Relaxed structures: R-3 ZnPtF6(11-20) on P42/mnm TiO2(100)

1 cell of ZnPtF6(11-20) on 3 of TiO2(100), with [1-10-1] along [01-1]; the film is strained by +4.9% and +0.0% in the plane and −1.1% along its normal. The learned potential PET-MAD placed the film on the substrate, for up to three pairs of terminations. DFT then relaxed up to 6 Å on each side of the interface, with the rest of the substrate held and the rest of the film rigid, and the same atoms of each slab alone.

The interface (48 F, 48 O, 8 Pt, 24 Ti and 8 Zn atoms), relaxed in r2SCAN+rVV10:
136
Lattice="2.9574 4.5875 0 -5.9148 4.5875 0 0 0 51.84" pbc="T T F"
O -0.002 1.715 6.56
O -2.959 6.302 6.56
O -0.002 6.302 6.56
Ti -1.482 2.211 7.535
Ti -4.44 6.798 7.535
Ti -1.482 6.798 7.535
O -2.955 3.413 8.317
O 0.003 3.413 8.317
O -2.955 8 8.317
O -4.435 5.592 8.903
O -1.478 5.592 8.903
O 1.48 5.592 8.903
Ti -2.967 4.555 9.777
Ti -0.01 4.555 9.777
Ti -2.967 9.142 9.777
O -4.437 3.74 10.671
O -1.479 3.74 10.671
O 1.478 3.74 10.671
O 0 1.45 11.185
O -2.957 6.037 11.185
O 0.001 6.037 11.185
Ti -1.479 2.294 12.09
Ti 1.479 2.294 12.09
Ti -1.479 6.881 12.09
O -2.957 3.192 12.988
O 0 3.192 12.988
O -2.957 7.779 12.988
O -4.436 5.485 13.486
O -1.479 5.485 13.486
O 1.479 5.485 13.486
Ti 0 0 14.384
Ti -2.957 4.587 14.384
Ti 0 4.588 14.384
O -4.436 3.689 15.282
O -1.479 3.689 15.282
O 1.479 3.689 15.282
O 0 1.396 15.78
O -2.957 5.983 15.78
O 0 5.983 15.78
Ti -1.479 2.294 16.677
Ti 1.479 2.294 16.677
Ti -1.479 6.881 16.677
O -2.957 3.192 17.575
O 0 3.192 17.575
O -2.957 7.779 17.575
O -4.436 5.485 18.073
O -1.479 5.485 18.073
O 1.479 5.485 18.073
Ti 0 0 18.971
Ti -2.957 4.587 18.971
Ti 0 4.588 18.971
O -4.44 3.711 19.865
O -1.479 3.736 19.875
O 1.48 3.715 19.855
O -0.007 1.432 20.394
O -2.969 6.007 20.381
O 0.012 6.019 20.392
Ti -1.476 2.319 21.329
Ti 1.456 2.269 21.265
Ti -1.469 6.817 21.256
O 0.044 3.323 22.137
O -2.967 7.866 22.11
O -2.994 3.265 22.162
O -1.532 5.608 22.718
O 1.5 5.672 22.703
O -4.429 5.669 22.76
Ti -2.928 9.117 23.411
Ti -2.969 4.447 23.623
Ti -0.059 4.585 23.554
O -1.405 3.719 24.339
O -4.519 3.863 24.396
O 1.521 4.071 24.602
F -0.271 6.215 24.961
F -2.881 5.359 25.579
Zn 1.576 3.685 26.453
Pt -1.348 6.007 26.589
F -2.447 7.623 26.632
F -0.375 4.34 26.772
F 0.694 2.075 27.228
F -2.829 2.294 27.535
F 1.862 4.795 28.095
F -2.257 5.516 28.223
F -4.454 4.443 28.512
Pt 0.272 1.291 28.967
Zn -2.688 3.657 29.015
F -0.988 2.719 29.437
F -4.267 6.97 29.833
F -1.065 7.035 29.979
F -0.045 0.368 30.648
F -2.586 4.734 30.71
F 0.198 4.732 30.774
Zn 1.752 3.57 31.502
Pt -1.208 5.863 31.501
F -2.603 7.03 32.236
F -2.75 2.351 32.306
F 0.355 2.426 32.34
F -1.288 4.744 33.097
F 1.815 4.766 33.126
F -4.246 4.701 33.177
Pt 0.271 1.275 33.916
Zn -2.684 3.57 33.917
F -1.124 2.443 34.651
F -4.228 6.939 34.722
F -1.124 7.013 34.756
F -5.724 4.744 35.513
F -2.621 4.766 35.541
F 0.19 4.701 35.592
Zn 1.752 3.57 36.333
Pt -1.208 5.863 36.332
F -2.75 2.351 37.137
F -2.603 7.03 37.067
F 0.355 2.426 37.171
F -1.288 4.744 37.928
F -4.246 4.701 38.007
F 1.815 4.766 37.957
Pt 0.271 1.275 38.747
Zn -2.684 3.57 38.748
F -1.149 2.419 39.469
F -1.158 6.951 39.513
F -4.25 6.965 39.565
F -5.721 4.703 40.312
F -2.591 4.722 40.44
F 0.2 4.714 40.412
Pt -1.187 5.884 41.123
Zn 1.733 3.56 41.201
F -2.724 2.429 41.822
F -2.557 7.048 41.881
F 0.373 2.376 42.036
F 1.839 4.718 42.787
F -1.189 4.908 42.833
F -4.151 4.681 43.188
Zn -2.538 3.617 43.317
Pt 0.237 1.275 43.695
F -1.284 2.439 44.234
F 1.493 2.395 44.539
F 0.068 0.243 45.261

The strained slab of R-3 ZnPtF6(11-20) alone (48 F, 8 Pt and 8 Zn atoms), relaxed in r2SCAN+rVV10:
64
Lattice="2.9574 4.5875 0 -5.9148 4.5875 0 0 0 33.6" pbc="T T F"
F -1.056 6.901 6.677
F -2.504 4.762 7.426
F 0.291 4.69 7.701
Pt -1.213 5.87 8.248
Zn 1.579 3.527 8.572
F -2.721 7.081 8.745
F 0.243 2.246 9.12
F -2.786 2.416 9.134
F -1.33 4.762 9.911
F -4.299 4.693 10.059
F 1.789 4.707 10.079
Zn -2.68 3.571 10.701
Pt 0.233 1.251 10.805
F -1.162 2.405 11.514
F -4.288 6.994 11.509
F -1.139 7.008 11.613
F -2.613 4.747 12.367
F -5.718 4.763 12.408
F 0.188 4.705 12.465
Zn 1.734 3.56 13.176
Pt -1.226 5.853 13.175
F -2.621 7.02 13.91
F -2.767 2.341 13.98
F 0.337 2.416 14.014
F -1.306 4.734 14.771
F 1.798 4.756 14.8
F -4.264 4.691 14.85
Pt 0.253 1.265 15.59
Zn -2.702 3.56 15.591
F -1.142 2.433 16.325
F -4.246 6.929 16.395
F -1.141 7.004 16.43
F -5.742 4.734 17.187
F -2.639 4.756 17.215
F 0.172 4.691 17.266
Zn 1.734 3.56 18.006
Pt -1.226 5.853 18.005
F -2.621 7.02 18.74
F -2.767 2.341 18.811
F 0.337 2.416 18.845
F -1.306 4.734 19.602
F 1.798 4.756 19.63
F -4.264 4.691 19.681
Pt 0.253 1.265 20.421
Zn -2.702 3.56 20.422
F -1.167 2.409 21.142
F -1.176 6.941 21.187
F -4.268 6.955 21.238
F -5.739 4.694 21.986
F -2.609 4.712 22.114
F 0.182 4.704 22.086
Pt -1.205 5.874 22.797
Zn 1.715 3.55 22.875
F -2.741 2.419 23.496
F -2.575 7.038 23.555
F 0.355 2.366 23.71
F 1.821 4.708 24.461
F -1.207 4.899 24.507
F -4.169 4.671 24.861
Zn -2.556 3.607 24.991
Pt 0.22 1.265 25.369
F -1.301 2.429 25.908
F 1.475 2.385 26.212
F 0.051 0.234 26.935
